Relaxed structures from a DFT study of the Σ19 (532)[-111] symmetric tilt grain boundary in fcc Rh

They can include metastable forms and reference structures, such as a clean host or a free molecule. Learned potentials proposed many of the starting structures, and made any amorphous part.

One form of the boundary (Rh78), relaxed in r2SCAN:
78
Lattice="6.5829 0 0 -2.1943 6.7633 0 0 0 24.5726" pbc="T T T"
Rh 3.835 2.854 0.267
Rh 3.846 0.17 0.611
Rh 1.638 4.282 0.899
Rh 1.648 1.593 1.216
Rh -0.539 5.703 1.496
Rh -0.546 3.011 1.819
Rh 6.057 0.356 2.15
Rh 3.826 4.471 2.397
Rh 3.831 1.763 2.73
Rh 1.67 5.896 3.139
Rh 1.675 3.2 3.329
Rh 1.687 0.588 3.777
Rh -0.586 4.665 3.867
Rh 5.894 1.772 4.339
Rh 3.885 6.013 4.644
Rh 3.913 3.391 4.7
Rh 0.622 3.391 5.687
Rh 0.593 6.013 5.742
Rh 2.603 1.772 6.048
Rh 2.705 4.665 6.519
Rh 4.978 0.588 6.61
Rh 4.967 3.2 7.058
Rh -1.622 5.896 7.248
Rh 0.54 1.763 7.657
Rh 0.535 4.471 7.989
Rh 2.766 0.356 8.237
Rh 2.745 3.011 8.568
Rh 2.753 5.703 8.891
Rh 4.939 1.593 9.17
Rh 4.929 4.282 9.488
Rh 0.554 0.17 9.775
Rh 0.543 2.854 10.12
Rh 0.548 5.537 10.436
Rh 2.737 1.425 10.718
Rh 2.743 4.092 11.042
Rh 4.937 0 11.336
Rh 4.937 2.671 11.63
Rh -1.64 5.339 11.955
Rh 0.549 1.226 12.237
Rh 0.554 3.91 12.553
Rh 0.543 6.593 12.898
Rh 2.751 2.482 13.185
Rh 2.741 5.17 13.503
Rh 4.927 1.06 13.782
Rh 4.935 3.753 14.105
Rh -1.668 6.407 14.436
Rh 0.562 2.293 14.683
Rh 0.557 5 15.016
Rh 2.719 0.867 15.425
Rh 2.713 3.564 15.615
Rh 2.702 6.175 16.063
Rh 4.975 2.098 16.154
Rh -1.506 4.992 16.625
Rh 0.504 0.75 16.931
Rh 0.475 3.372 16.986
Rh 3.795 0.75 18.029
Rh 3.767 3.372 17.973
Rh 1.786 4.992 18.334
Rh 1.683 2.098 18.806
Rh -0.59 6.175 18.896
Rh -0.578 3.564 19.344
Rh 6.01 0.867 19.534
Rh 3.849 5 19.943
Rh 3.854 2.293 20.276
Rh 1.623 6.407 20.523
Rh 1.643 3.753 20.854
Rh 1.636 1.06 21.177
Rh -0.551 5.17 21.457
Rh -0.54 2.482 21.774
Rh 3.834 6.593 22.062
Rh 3.845 3.91 22.406
Rh 3.841 1.226 22.722
Rh 1.652 5.339 23.004
Rh 1.646 2.671 23.329
Rh 1.646 0 23.623
Rh -0.549 4.092 23.917
Rh 6.028 1.425 24.241
Rh 3.839 5.537 24.523

One form of the boundary (Rh154), relaxed in r2SCAN:
154
Lattice="10.9714 6.7633 0 -2.1943 6.7633 0 0 0 24.3281" pbc="T T T"
Rh 2.819 4.087 0.014
Rh 7.208 10.851 0.056
Rh 0.623 8.173 0.323
Rh 7.203 8.194 0.377
Rh 0.618 5.524 0.613
Rh 7.212 5.546 0.658
Rh 0.614 2.849 0.929
Rh 5.017 9.622 0.973
Rh -1.571 6.936 1.266
Rh 5.03 6.941 1.317
Rh 5.012 4.281 1.589
Rh 9.391 11.038 1.599
Rh 2.83 8.36 1.891
Rh 9.402 8.368 1.911
Rh 2.83 5.704 2.135
Rh 7.218 12.46 2.209
Rh 2.82 2.999 2.474
Rh 7.234 9.778 2.556
Rh 0.636 7.102 2.786
Rh 7.223 7.146 2.883
Rh 0.601 4.455 3.045
Rh 7.198 4.494 3.091
Rh 0.615 1.759 3.386
Rh 5.028 8.53 3.44
Rh -1.561 5.886 3.819
Rh 5.039 5.912 3.834
Rh 5.039 3.197 4.011
Rh 9.405 9.972 4.159
Rh 2.828 7.339 4.385
Rh 9.407 7.332 4.395
Rh 2.765 4.678 4.472
Rh 7.206 11.366 4.627
Rh 2.662 1.72 4.972
Rh 0.736 3.38 5.348
Rh 0.654 5.987 5.279
Rh 7.242 6.051 5.302
Rh 7.253 8.724 5.251
Rh 5.073 10.168 5.357
Rh 3.856 3.393 6.314
Rh 3.833 6.017 6.372
Rh 8.223 12.798 6.382
Rh 3.64 8.548 6.63
Rh 10.136 8.611 6.566
Rh -0.722 4.599 7.009
Rh 5.939 4.666 7.088
Rh 5.989 7.337 7.223
Rh -0.595 7.365 7.183
Rh 6.053 9.95 7.622
Rh 1.623 3.199 7.695
Rh 1.564 5.878 7.839
Rh 8.198 5.881 7.833
Rh 8.143 8.554 8.158
Rh 1.564 8.515 8.255
Rh 8.139 11.213 8.487
Rh 3.757 4.472 8.596
Rh 3.766 7.112 8.819
Rh 10.365 7.142 8.778
Rh -0.633 3.024 9.115
Rh 3.78 9.77 9.132
Rh -0.625 5.691 9.418
Rh 5.97 5.701 9.462
Rh 5.959 8.355 9.734
Rh 1.566 1.582 9.759
Rh 5.952 11.044 10.036
Rh 1.554 4.284 10.078
Rh 8.168 6.95 10.313
Rh 1.568 6.927 10.367
Rh 3.764 2.845 10.705
Rh 8.15 9.62 10.652
Rh 3.758 5.537 11.023
Rh 8.156 12.301 10.966
Rh 3.758 8.187 11.292
Rh 10.347 8.203 11.275
Rh -0.626 4.095 11.603
Rh 5.955 4.091 11.607
Rh -0.622 6.758 11.918
Rh 5.956 6.762 11.886
Rh 1.569 2.676 12.22
Rh 5.958 9.439 12.178
Rh 1.574 5.332 12.541
Rh 8.154 5.353 12.487
Rh 1.566 7.98 12.822
Rh 8.159 8.003 12.777
Rh 3.76 3.905 13.137
Rh 8.163 10.678 13.093
Rh 10.348 6.591 13.43
Rh 3.748 6.585 13.481
Rh -0.614 2.489 13.763
Rh 3.765 9.245 13.754
Rh -0.625 5.158 14.075
Rh 5.947 5.167 14.055
Rh 5.947 7.823 14.299
Rh 1.559 1.067 14.373
Rh 5.957 10.528 14.638
Rh 1.544 3.749 14.72
Rh 1.554 6.38 15.047
Rh 8.141 6.425 14.95
Rh 8.176 9.072 15.209
Rh 1.58 9.033 15.255
Rh 3.749 4.997 15.604
Rh 8.162 11.767 15.55
Rh 3.738 7.614 15.998
Rh 10.338 7.64 15.983
Rh 3.738 10.329 16.175
Rh -0.628 3.555 16.323
Rh 5.949 6.187 16.549
Rh -0.63 6.195 16.559
Rh 6.012 8.848 16.636
Rh 1.572 2.161 16.792
Rh 6.115 11.806 17.136
Rh 1.524 4.803 17.415
Rh 8.123 7.539 17.443
Rh 3.704 3.359 17.521
Rh 1.535 7.475 17.466
Rh 8.041 10.146 17.513
Rh 0.555 0.728 18.546
Rh 4.944 7.509 18.536
Rh 4.921 10.133 18.478
Rh -1.359 4.916 18.731
Rh 5.137 4.979 18.794
Rh 9.499 8.928 19.173
Rh 9.373 6.161 19.347
Rh 2.838 8.86 19.253
Rh 2.788 6.19 19.387
Rh 2.724 3.576 19.786
Rh 7.155 10.328 19.859
Rh 0.579 7.645 19.997
Rh 7.213 7.649 20.003
Rh 0.634 4.972 20.322
Rh 7.213 5.012 20.419
Rh 0.639 2.313 20.651
Rh 5.021 9.055 20.76
Rh -1.588 6.384 20.942
Rh 5.011 6.414 20.983
Rh 4.997 3.756 21.296
Rh 9.41 10.503 21.279
Rh 2.808 7.825 21.626
Rh 9.402 7.836 21.582
Rh 2.818 5.172 21.899
Rh 7.211 11.945 21.923
Rh 2.825 2.483 22.2
Rh 7.223 9.243 22.242
Rh 0.61 6.576 22.477
Rh 7.209 6.6 22.531
Rh 0.627 3.906 22.816
Rh 5.013 10.682 22.869
Rh 0.621 1.225 23.131
Rh 5.019 7.989 23.187
Rh -1.57 5.324 23.439
Rh 5.019 5.339 23.456
Rh 2.823 9.435 23.771
Rh 9.403 9.431 23.767
Rh 2.821 6.765 24.05
Rh 9.399 6.768 24.082

One form of the boundary (Rh76), relaxed in r2SCAN:
76
Lattice="6.5829 0 0 -2.1943 6.7633 0 0 0 24.0516" pbc="T T T"
Rh 3.996 5.546 0.009
Rh 3.996 2.864 0.326
Rh 4.003 0.189 0.658
Rh 1.804 4.284 0.978
Rh 1.811 1.621 1.267
Rh -0.381 5.707 1.543
Rh -0.371 3.011 1.887
Rh 6.188 0.381 2.212
Rh 3.988 4.496 2.424
Rh 4.01 1.766 2.782
Rh 1.806 5.915 3.201
Rh 1.793 3.229 3.53
Rh 1.771 0.569 3.691
Rh -0.407 4.593 3.933
Rh -0.33 1.945 4.613
Rh 4.016 6.046 4.617
Rh 4.082 3.394 4.68
Rh 0.483 6.05 5.695
Rh 2.411 1.864 5.849
Rh 2.485 4.582 6.213
Rh 4.801 0.585 6.463
Rh 4.891 3.177 6.944
Rh -1.789 5.852 7.112
Rh 0.388 1.769 7.424
Rh 0.385 4.44 7.757
Rh 2.579 0.362 8.049
Rh 2.592 3.018 8.35
Rh 2.585 5.679 8.652
Rh 4.775 1.569 8.999
Rh 4.764 4.273 9.304
Rh 0.396 0.17 9.577
Rh 0.395 2.84 9.908
Rh 0.389 5.526 10.225
Rh 2.584 1.429 10.519
Rh 2.578 4.084 10.837
Rh 2.586 6.751 11.14
Rh 4.778 2.67 11.441
Rh 4.777 5.337 11.745
Rh 0.393 1.217 12.035
Rh 0.393 3.899 12.351
Rh 0.385 6.574 12.684
Rh 2.585 2.479 13.004
Rh 2.578 5.142 13.293
Rh 4.769 1.057 13.569
Rh 4.759 3.752 13.913
Rh -1.799 6.382 14.238
Rh 0.401 2.267 14.45
Rh 0.378 4.997 14.807
Rh 2.583 0.848 15.227
Rh 2.596 3.535 15.555
Rh 2.618 6.195 15.716
Rh 4.795 2.171 15.958
Rh 0.373 0.718 16.643
Rh 4.718 4.818 16.639
Rh 0.306 3.37 16.706
Rh 3.906 0.714 17.721
Rh 1.977 4.9 17.875
Rh 1.904 2.181 18.239
Rh -0.413 6.178 18.489
Rh -0.502 3.587 18.97
Rh 6.178 0.911 19.138
Rh 4 4.994 19.45
Rh 4.004 2.323 19.783
Rh 1.81 6.402 20.074
Rh 1.796 3.745 20.375
Rh 1.804 1.085 20.678
Rh -0.386 5.195 21.025
Rh -0.376 2.49 21.33
Rh 3.993 6.593 21.603
Rh 3.994 3.923 21.934
Rh 3.999 1.237 22.251
Rh 1.805 5.334 22.545
Rh 1.81 2.679 22.863
Rh 1.803 0.013 23.166
Rh -0.389 4.094 23.467
Rh -0.389 1.426 23.771

One form of the boundary (Rh78), relaxed in r2SCAN:
78
Lattice="6.5829 0 0 -2.1943 6.7633 0 0 0 24.6667" pbc="T T T"
Rh 3.67 4.703 0.006
Rh 3.678 2.032 0.32
Rh 1.474 6.144 0.624
Rh 1.479 3.482 0.921
Rh 1.479 0.802 1.231
Rh -0.711 4.881 1.567
Rh -0.71 2.22 1.862
Rh 3.664 6.323 2.137
Rh 3.669 3.614 2.464
Rh 3.673 0.966 2.805
Rh 1.489 5.066 3.097
Rh 1.473 2.408 3.402
Rh -0.719 6.487 3.704
Rh -0.715 3.816 4.036
Rh 5.884 1.137 4.335
Rh 3.78 5.226 4.504
Rh 3.701 2.629 4.994
Rh 1.384 6.631 5.245
Rh 1.314 3.915 5.603
Rh 1.572 1.338 5.755
Rh 5.121 1.33 6.837
Rh 5.166 3.99 6.842
Rh 2.992 5.443 6.772
Rh -1.498 6.638 7.52
Rh 0.682 2.616 7.765
Rh 0.705 5.276 7.931
Rh 2.911 1.199 8.247
Rh 2.921 3.814 8.669
Rh 2.898 6.548 9.028
Rh 5.099 2.43 9.246
Rh -1.459 5.056 9.562
Rh 0.722 0.99 9.911
Rh 0.722 3.666 10.19
Rh 0.713 6.333 10.476
Rh 2.916 2.229 10.784
Rh 2.902 4.91 11.127
Rh 5.101 0.832 11.451
Rh 5.104 3.481 11.735
Rh -1.481 6.136 12.03
Rh 0.719 2.06 12.339
Rh 0.711 4.732 12.653
Rh 2.914 0.619 12.957
Rh 2.91 3.282 13.255
Rh 2.909 5.961 13.565
Rh 5.1 1.882 13.901
Rh 5.098 4.543 14.195
Rh 0.725 0.441 14.47
Rh 0.719 3.149 14.797
Rh 0.716 5.797 15.139
Rh 2.9 1.697 15.43
Rh 2.916 4.355 15.736
Rh 5.107 0.276 16.037
Rh 5.104 2.947 16.37
Rh -1.495 5.626 16.668
Rh 0.609 1.537 16.837
Rh 0.688 4.134 17.328
Rh 3.004 0.132 17.579
Rh 3.074 2.848 17.937
Rh 2.817 5.426 18.088
Rh 1.396 1.321 19.106
Rh -0.778 2.773 19.176
Rh -0.733 5.433 19.17
Rh 5.886 0.126 19.853
Rh 3.707 4.147 20.098
Rh 3.684 1.487 20.264
Rh 1.478 5.564 20.581
Rh 1.468 2.95 21.003
Rh 1.491 0.215 21.362
Rh -0.71 4.334 21.58
Rh 5.847 1.707 21.895
Rh 3.667 5.773 22.244
Rh 3.666 3.097 22.524
Rh 3.675 0.43 22.809
Rh 1.472 4.534 23.117
Rh 1.486 1.854 23.461
Rh -0.712 5.932 23.785
Rh -0.715 3.282 24.068
Rh 5.87 0.628 24.363

One form of the boundary (Rh154), relaxed in r2SCAN:
154
Lattice="6.5829 0 0 2.1943 13.5265 0 0 0 24.3197" pbc="T T T"
Rh 3.748 2.021 0.23
Rh 1.576 8.814 0.271
Rh 1.554 6.125 0.528
Rh 5.963 12.91 0.596
Rh 1.546 3.461 0.831
Rh 5.971 10.264 0.89
Rh 1.56 0.794 1.159
Rh 5.953 7.574 1.165
Rh 5.943 4.865 1.482
Rh 3.781 11.665 1.524
Rh 5.94 2.201 1.789
Rh 3.774 9.009 1.821
Rh 3.737 6.322 2.052
Rh 8.154 13.066 2.14
Rh 3.737 3.604 2.363
Rh 8.183 10.425 2.445
Rh 3.762 0.953 2.748
Rh 1.564 7.732 2.705
Rh 1.567 5.056 2.986
Rh 5.991 11.838 3.107
Rh 1.546 2.392 3.304
Rh 5.962 9.187 3.332
Rh 5.939 6.486 3.595
Rh 3.758 13.236 3.673
Rh 5.934 3.802 3.931
Rh 3.808 10.609 4.073
Rh 3.785 7.902 4.234
Rh 5.969 1.137 4.267
Rh 3.87 5.227 4.404
Rh 3.719 2.626 4.845
Rh 8.233 12.055 4.782
Rh 1.589 9.379 4.858
Rh 1.425 6.609 5.097
Rh 5.867 13.301 5.299
Rh 1.363 3.876 5.478
Rh 6.044 8.102 5.639
Rh 6.015 10.748 5.598
Rh 1.637 1.334 5.664
Rh 2.966 5.422 6.63
Rh 5.037 1.384 6.682
Rh 5.13 4.006 6.659
Rh 2.892 8.058 6.685
Rh 2.841 10.713 6.737
Rh 2.626 13.239 7.073
Rh 5.044 6.627 7.319
Rh 0.585 2.608 7.583
Rh 4.983 9.385 7.554
Rh 5.04 12.076 7.632
Rh 7.238 5.27 7.74
Rh 2.819 1.163 8.071
Rh 7.244 7.947 8.068
Rh 7.228 10.628 8.275
Rh 2.827 3.785 8.488
Rh 7.182 13.265 8.688
Rh 2.829 6.542 8.85
Rh 4.998 2.403 9.048
Rh 2.825 9.207 9.025
Rh 2.839 11.848 9.274
Rh 5.044 5.038 9.356
Rh 0.62 0.956 9.627
Rh 5.037 7.755 9.693
Rh 5.044 10.45 9.936
Rh 0.625 3.635 9.988
Rh 5.009 13.085 10.221
Rh 7.215 6.319 10.266
Rh 7.225 9.018 10.519
Rh 2.809 2.206 10.585
Rh 7.222 11.678 10.836
Rh 2.816 4.887 10.921
Rh 5.003 0.809 11.198
Rh 2.83 7.598 11.228
Rh 5.005 3.463 11.525
Rh 2.833 10.267 11.477
Rh 5.017 6.124 11.802
Rh 2.823 12.908 11.798
Rh 0.613 2.039 12.137
Rh 5.028 8.831 12.092
Rh 7.201 4.713 12.431
Rh 5.029 11.505 12.39
Rh 7.223 7.402 12.688
Rh 2.814 0.616 12.756
Rh 7.231 10.066 12.991
Rh 2.806 3.262 13.05
Rh 2.824 5.953 13.325
Rh 7.217 12.733 13.319
Rh 2.834 8.661 13.642
Rh 4.996 1.861 13.684
Rh 2.837 11.325 13.949
Rh 5.003 4.517 13.981
Rh 5.041 7.204 14.212
Rh 0.623 0.461 14.3
Rh 5.041 9.923 14.523
Rh 0.594 3.101 14.605
Rh 7.213 5.795 14.865
Rh 5.015 12.574 14.908
Rh 7.21 8.47 15.146
Rh 2.786 1.688 15.267
Rh 2.816 4.34 15.492
Rh 7.231 11.135 15.464
Rh 5.019 0.291 15.833
Rh 2.838 7.041 15.755
Rh 2.843 9.724 16.091
Rh 4.969 2.917 16.233
Rh 4.992 5.624 16.394
Rh 2.808 12.389 16.427
Rh 4.907 8.3 16.564
Rh 0.544 1.472 16.941
Rh 7.189 4.148 17.018
Rh 5.059 10.9 17.005
Rh 7.352 6.917 17.257
Rh 2.91 0.225 17.459
Rh 7.414 9.651 17.637
Rh 2.762 2.778 17.758
Rh 2.733 5.425 17.799
Rh 7.14 12.193 17.823
Rh 5.885 5.468 18.845
Rh 5.812 8.104 18.79
Rh 3.647 9.52 18.819
Rh 3.74 12.142 18.841
Rh 5.936 2.814 18.897
Rh 6.152 0.288 19.232
Rh 3.733 6.899 19.479
Rh 3.794 4.142 19.714
Rh 8.192 10.918 19.743
Rh 3.737 1.451 19.792
Rh 1.539 8.257 19.9
Rh 1.533 5.579 20.227
Rh 5.958 12.364 20.231
Rh 1.549 2.899 20.435
Rh 5.95 9.742 20.648
Rh 1.595 0.262 20.848
Rh 5.948 6.984 21.01
Rh 5.952 4.32 21.185
Rh 3.779 11.123 21.208
Rh 5.938 1.679 21.434
Rh 3.733 8.488 21.516
Rh 8.157 12.57 21.787
Rh 3.74 5.772 21.853
Rh 3.734 3.076 22.096
Rh 8.152 9.891 22.148
Rh 3.768 0.441 22.381
Rh 1.562 7.207 22.425
Rh 1.552 4.509 22.679
Rh 5.968 11.32 22.745
Rh 1.556 1.848 22.996
Rh 5.961 8.64 23.081
Rh 5.947 5.929 23.388
Rh 3.774 12.718 23.358
Rh 5.944 3.259 23.637
Rh 3.772 10.064 23.685
Rh 5.954 0.618 23.958
Rh 3.761 7.402 23.962
Rh 3.749 4.695 24.251
Rh 8.164 11.487 24.297

The cleaved cell (Rh78, net moment 4.4 μB), relaxed in r2SCAN:
78
Lattice="6.5829 0 0 -2.1943 6.7633 0 0 0 37.5726" pbc="T T F"
Rh 0.617 3.422 6.944
Rh 0.604 6.041 7.23
Rh 2.746 1.939 7.5
Rh 2.765 4.622 7.786
Rh 4.926 0.539 8.065
Rh 4.933 3.199 8.312
Rh -1.655 5.863 8.612
Rh 0.534 1.742 8.91
Rh 0.527 4.434 9.274
Rh 2.742 0.358 9.59
Rh 2.753 3.026 9.892
Rh 2.756 5.7 10.193
Rh 4.956 1.617 10.496
Rh 4.943 4.285 10.808
Rh 0.556 0.188 11.076
Rh 0.547 2.859 11.415
Rh 0.545 5.528 11.719
Rh 2.735 1.429 12.021
Rh 2.743 4.09 12.325
Rh 2.737 6.757 12.633
Rh 4.935 2.666 12.937
Rh -1.642 5.337 13.26
Rh 0.553 1.224 13.545
Rh 0.558 3.912 13.859
Rh 0.546 6.595 14.206
Rh 2.754 2.484 14.499
Rh 2.746 5.172 14.806
Rh 4.929 1.058 15.084
Rh 4.937 3.75 15.411
Rh -1.665 6.403 15.734
Rh 0.564 2.287 15.99
Rh 0.562 4.997 16.319
Rh 2.72 0.863 16.736
Rh 2.714 3.567 16.924
Rh 2.701 6.178 17.374
Rh 4.974 2.103 17.461
Rh -1.504 4.997 17.929
Rh 0.504 0.753 18.237
Rh 0.478 3.379 18.292
Rh 3.795 0.753 19.336
Rh 3.769 3.379 19.28
Rh 1.788 4.997 19.643
Rh 1.683 2.103 20.112
Rh -0.591 6.178 20.199
Rh -0.578 3.567 20.649
Rh 6.012 0.863 20.836
Rh 3.853 4.997 21.254
Rh 3.856 2.287 21.582
Rh 1.626 6.403 21.838
Rh 1.646 3.75 22.161
Rh 1.637 1.058 22.488
Rh -0.545 5.172 22.766
Rh -0.538 2.484 23.073
Rh 3.837 6.595 23.367
Rh 3.85 3.912 23.714
Rh 3.845 1.224 24.028
Rh 1.649 5.337 24.313
Rh 1.644 2.666 24.635
Rh -0.554 6.757 24.94
Rh -0.548 4.09 25.248
Rh 6.027 1.429 25.551
Rh 3.837 5.528 25.854
Rh 3.838 2.859 26.157
Rh 3.848 0.188 26.496
Rh 1.651 4.285 26.764
Rh 1.665 1.617 27.076
Rh -0.535 5.7 27.379
Rh -0.538 3.026 27.681
Rh 6.034 0.358 27.982
Rh 3.818 4.434 28.298
Rh 3.825 1.742 28.663
Rh 1.637 5.863 28.961
Rh 1.642 3.199 29.26
Rh 1.634 0.539 29.507
Rh -0.527 4.622 29.787
Rh -0.546 1.939 30.073
Rh 3.895 6.041 30.343
Rh 3.909 3.422 30.629

The cleaved cell (Rh78, net moment 4.3 μB), relaxed in r2SCAN:
78
Lattice="6.5829 0 0 -2.1943 6.7633 0 0 0 37.5726" pbc="T T F"
Rh 5.021 4.764 6.799
Rh 0.577 3.417 7.357
Rh 0.554 6.035 7.632
Rh 2.696 1.916 7.902
Rh 2.75 4.611 8.144
Rh 4.901 0.511 8.484
Rh 4.899 3.138 8.733
Rh -1.68 5.877 9.053
Rh 0.53 1.734 9.356
Rh 0.523 4.419 9.711
Rh 2.728 0.353 10.016
Rh 2.735 3.018 10.319
Rh 2.735 5.683 10.622
Rh 4.94 1.594 10.913
Rh 4.914 4.257 11.251
Rh 0.539 0.161 11.509
Rh 0.527 2.843 11.846
Rh 0.528 5.508 12.14
Rh 2.717 1.41 12.457
Rh 2.726 4.07 12.764
Rh 2.723 6.727 13.082
Rh 4.923 2.639 13.368
Rh -1.655 5.326 13.694
Rh 0.534 1.219 13.997
Rh 0.543 3.896 14.291
Rh 0.525 6.578 14.632
Rh 2.739 2.463 14.937
Rh 2.731 5.15 15.246
Rh 4.911 1.039 15.518
Rh 4.923 3.73 15.848
Rh -1.679 6.383 16.172
Rh 0.546 2.275 16.432
Rh 0.547 4.984 16.755
Rh 2.706 0.847 17.174
Rh 2.702 3.553 17.36
Rh 2.686 6.161 17.817
Rh 4.96 2.084 17.903
Rh -1.516 4.979 18.367
Rh 0.494 0.736 18.676
Rh 0.469 3.359 18.733
Rh 3.759 3.363 19.723
Rh 3.787 0.737 19.781
Rh 1.777 4.978 20.092
Rh 1.671 2.083 20.555
Rh -0.604 6.159 20.642
Rh -0.586 3.546 21.093
Rh 6.002 0.847 21.291
Rh 3.841 4.978 21.703
Rh 3.84 2.273 22.03
Rh 1.62 6.387 22.28
Rh 1.636 3.735 22.612
Rh 1.624 1.043 22.934
Rh -0.553 5.155 23.204
Rh -0.551 2.467 23.511
Rh 3.826 6.569 23.831
Rh 3.835 3.888 24.165
Rh 3.831 1.213 24.472
Rh 1.633 5.324 24.771
Rh 1.634 2.648 25.089
Rh -0.568 6.737 25.388
Rh -0.562 4.071 25.683
Rh 6.016 1.411 26.003
Rh 3.824 5.513 26.294
Rh 3.837 2.845 26.625
Rh 3.833 0.17 26.925
Rh 1.65 4.27 27.216
Rh 1.648 1.584 27.517
Rh -0.55 5.673 27.822
Rh -0.566 3.01 28.124
Rh 6.006 0.316 28.443
Rh 3.812 4.394 28.804
Rh 3.819 1.755 29.108
Rh 1.626 5.844 29.41
Rh 1.625 3.187 29.647
Rh 1.652 0.516 29.928
Rh -0.56 4.584 30.216
Rh -0.508 1.932 30.486
Rh 3.894 6.073 30.773
